Relaxed surfaces of Cd2Sn2Sb3P (C2)

Miller indices refer to the conventional cell with roughly a = 14.0 Å, b = 6.4 Å, c = 6.4 Å, beta = 116.1°. A slab's termination, or an adsorbate's site, needn't be the most stable one. Unless it was free, the lattice is the bulk crystal's, which may come from another functional.

A (110) slab (6 Cd, 3 P, 9 Sb and 6 Sn atoms), relaxed in r2SCAN with the first 11 atoms held:
24
Lattice="6.3765 0 0 -3.0963 7.0761 0 0 0 30.669" pbc="T T F"
Sb 0 2.127 12.014
Cd -1.722 4.218 12.923
Sb 0 6.397 13.439
Cd 1.722 1.637 14.24
P 3.188 3.633 14.962
Sn 1.703 5.641 15.549
Sb 0 0.778 16.309
Sn 4.673 2.931 16.934
Sb 0 5.055 17.746
Cd 1.374 0.069 18.655
Sb 3.097 2.249 19.172
Sb 0.485 3.457 7.236
Cd 4.853 1.845 7.998
Cd -0.959 5.368 8.708
P 3.116 0.649 9.271
Sn 1.603 2.723 9.762
Sb 3.286 4.901 10.5
Sn 1.602 7.066 11.234
Cd 1.557 4.42 20.081
P 3.002 6.483 20.578
Sn 4.893 1.546 21.274
Sn -1.272 5.872 21.853
Sb 0.568 3.194 22.427
Sb 2.637 1.218 23.115

A (110) slab (6 Cd, 3 P, 9 Sb and 6 Sn atoms), relaxed in r2SCAN with the first 12 atoms held:
24
Lattice="6.3765 0 0 -3.0963 7.0761 0 0 0 30.7767" pbc="T T F"
Cd 4.655 1.29 11.605
Sb 0 3.469 12.122
Cd -1.374 5.786 12.923
P 3.188 0.705 13.644
Sn 1.703 2.713 14.232
Sb 3.28 4.927 14.991
Sn 4.673 0.003 15.616
Sb 0 2.127 16.429
Cd -1.722 4.218 17.337
Sb 0 6.397 17.854
Cd 1.722 1.637 18.655
P 3.188 3.633 19.377
P 0.318 5.023 7.89
Sn -1.617 6.813 8.09
Cd -1.34 3.26 8.203
Sb 3.036 1.865 9.352
Sn 1.626 4.284 9.942
Sb 3.386 6.372 10.666
Sn 1.693 5.585 19.958
Sb -0.126 0.793 20.761
Sn 4.479 3.008 21.484
Sb 0.243 4.835 22.311
Cd 1.968 0.49 22.626
Sb 2.45 3.153 23.54

A (001) slab (6 Cd, 3 P, 9 Sb and 6 Sn atoms), relaxed in r2SCAN with the first 11 atoms held:
24
Lattice="6.4369 0 0 -3.2184 7.0214 0 0 0 30.6425" pbc="T T F"
Sb 1.451 5.643 11.522
Cd -0.001 0.752 12.007
Sb 4.676 2.812 12.913
Cd -0.001 4.872 13.82
Sb -1.767 7.002 14.304
Sn 2.986 2.198 15.113
P 1.55 4.218 15.775
Sn 2.986 6.238 16.436
Sb 4.669 1.434 17.245
Cd -0.001 3.564 17.73
Sb -1.761 5.624 18.636
Sb 2.06 6.309 7.315
Sb 4.337 4.48 8.325
Cd -0.318 1.731 8.421
Sn -0.115 6.381 9.292
P 1.668 1.447 10.036
Sn 3.046 3.506 10.689
Cd 3.08 0.81 19.518
Sb 1.241 2.831 20.165
Sn 2.972 4.963 20.819
P 4.826 0.092 21.315
Cd -0.129 5.858 22.537
Sn -0.174 1.939 22.572
Sb 4.338 4.12 23.175
